Relaxed structures: In0.25Ga0.75As/In0.125Ga0.875As on In0.40625Ga0.59375As(001)

Each layer is strained to the substrate's lattice, and an alloy is one quasirandom cell.

Bulk In0.25Ga0.75As, strained in its (001) plane (16 As, 12 Ga and 4 In atoms), relaxed in r2SCAN+rVV10:
32
Lattice="8.242 0 0 0 8.242 0 0 0 11.3958" pbc="T T T"
Ga 4.17 4.136 0.685
Ga 8.188 4.139 0.677
Ga 4.181 8.226 0.692
In 8.19 8.221 0.688
As 2.16 0 2.045
As 2.055 4.121 1.96
As 6.179 4.137 2.163
As 6.092 8.233 2.247
In 2.074 2.083 3.582
Ga 6.163 2.079 3.6
In 2.075 6.16 3.581
Ga 6.164 6.168 3.594
As 8.138 6.182 5.044
As 4.208 2.072 5.093
As 8.151 2.061 5.067
As 4.223 6.17 5.069
Ga 4.167 4.135 6.437
Ga 8.188 4.136 6.433
Ga 4.17 8.226 6.442
Ga 8.191 8.227 6.437
As 2.069 4.209 7.728
As 2.059 8.152 7.755
As 6.181 0.001 7.886
As 6.165 4.121 7.86
In 2.082 2.074 9.235
Ga 6.166 2.077 9.245
Ga 2.08 6.164 9.22
Ga 6.17 6.166 9.238
As 8.235 6.09 10.575
As 4.231 2.058 10.74
As 8.139 2.152 10.659
As 4.14 6.181 10.656

Bulk In0.125Ga0.875As, strained in its (001) plane (In0.125Ga0.875As), relaxed in r2SCAN+rVV10:
{"group": "C2", "cell": {"a": 11.656, "b": 11.656, "c": 11.188, "beta": 90.0}, "sites": [["As", "2a", 0, 0.2501, 0], ["As", "2a", 0, 0.7386, 0], ["As", "2b", 0, 0.2516, 0.5], ["As", "2b", 0, 0.7501, 0.5], ["As", "4c", 0.001, 0.4991, 0.2523], ["As", "4c", 0.0056, 0.0055, 0.257], ["As", "4c", 0.2441, 0.2452, 0.2594], ["As", "4c", 0.2446, 0.5058, 0.9926], ["As", "4c", 0.2493, 0.4992, 0.4977], ["As", "4c", 0.25, 0.7499, 0.25], ["Ga", "4c", 0.1231, 0.3751, 0.8728], ["Ga", "4c", 0.1233, 0.3749, 0.3771], ["Ga", "4c", 0.1248, 0.1269, 0.6233], ["Ga", "4c", 0.1249, 0.6229, 0.6223], ["Ga", "4c", 0.1251, 0.6228, 0.1266], ["Ga", "4c", 0.1251, 0.1272, 0.1279], ["Ga", "4c", 0.1269, 0.8751, 0.3771], ["In", "4c", 0.127, 0.8753, 0.8731]]}

A superlattice of the two layers (48 As, 37 Ga and 11 In atoms), relaxed in r2SCAN:
96
Lattice="8.242 0 0 0 8.242 0 0 0 33.875" pbc="T T T"
Ga 8.222 4.136 0.704
Ga 4.146 8.22 0.729
In 8.218 8.219 0.702
Ga 4.137 4.131 0.768
As 2.043 4.148 2.042
As 2.152 8.217 2.105
As 6.097 0.008 2.235
As 6.192 4.114 2.171
In 2.07 2.078 3.607
Ga 6.169 2.073 3.618
Ga 6.17 6.17 3.578
In 2.071 6.165 3.659
As 4.212 2.072 5.103
As 8.15 2.059 5.084
As 4.246 6.171 5.083
As 8.118 6.184 5.064
Ga 4.175 4.135 6.446
Ga 8.183 4.136 6.441
Ga 4.177 8.228 6.448
Ga 8.186 8.229 6.444
As 2.069 4.212 7.726
As 2.058 8.153 7.744
As 6.185 0.003 7.883
As 6.168 4.12 7.868
In 2.077 2.071 9.224
Ga 6.172 2.072 9.233
Ga 2.074 6.171 9.208
Ga 6.173 6.173 9.23
As 8.232 6.1 10.567
As 4.138 6.195 10.626
As 4.234 2.048 10.707
As 8.135 2.146 10.65
Ga 4.17 4.138 12.01
Ga 8.178 4.14 12.048
Ga 4.183 8.229 12.069
In 8.18 8.223 12.087
As 2.072 4.11 13.276
As 2.164 0.018 13.419
As 6.145 4.147 13.506
As 6.078 8.228 13.647
In 2.099 2.115 14.939
In 2.098 6.137 14.885
Ga 6.13 2.11 14.953
Ga 6.126 6.142 14.981
As 8.172 6.084 16.32
As 8.145 2.166 16.353
As 4.207 2.086 16.492
As 4.171 6.159 16.462
Ga 8.224 4.143 17.802
Ga 4.134 8.227 17.823
In 8.233 8.23 17.789
Ga 4.134 4.14 17.864
As 2.046 4.122 19.214
As 6.194 4.219 19.199
As 2.145 0.006 19.273
As 6.096 8.147 19.256
Ga 2.071 2.074 20.636
Ga 2.069 6.173 20.629
In 6.172 2.076 20.668
Ga 6.169 6.17 20.669
As 0.008 6.185 22.021
As 4.109 6.169 22.038
As 0.101 2.058 22.097
As 4.02 2.069 22.115
Ga 0.024 4.136 23.426
Ga 4.1 4.134 23.43
Ga 0.022 8.227 23.429
Ga 4.098 8.225 23.434
As 6.185 0 24.788
As 2.073 4.133 24.804
As 6.171 4.12 24.77
As 2.057 8.229 24.821
Ga 2.071 2.07 26.167
Ga 6.172 2.07 26.162
Ga 2.071 6.171 26.163
Ga 6.171 6.171 26.157
As 0.003 2.142 27.508
As 0.014 6.098 27.483
As 4.105 6.191 27.539
As 4.119 2.046 27.565
Ga 0.028 4.136 28.937
Ga 4.106 4.134 28.9
In 0.03 8.226 28.976
Ga 4.1 8.222 28.958
As 6.166 4.207 30.23
As 2.094 4.12 30.343
As 6.082 8.141 30.37
As 2.165 0.001 30.482
In 6.148 2.098 31.748
Ga 6.14 6.128 31.745
Ga 2.116 2.104 31.801
Ga 2.106 6.138 31.794
As 8.22 6.081 33.076
As 0.083 2.155 33.159
As 4.15 6.149 33.213
As 4.062 2.078 33.296
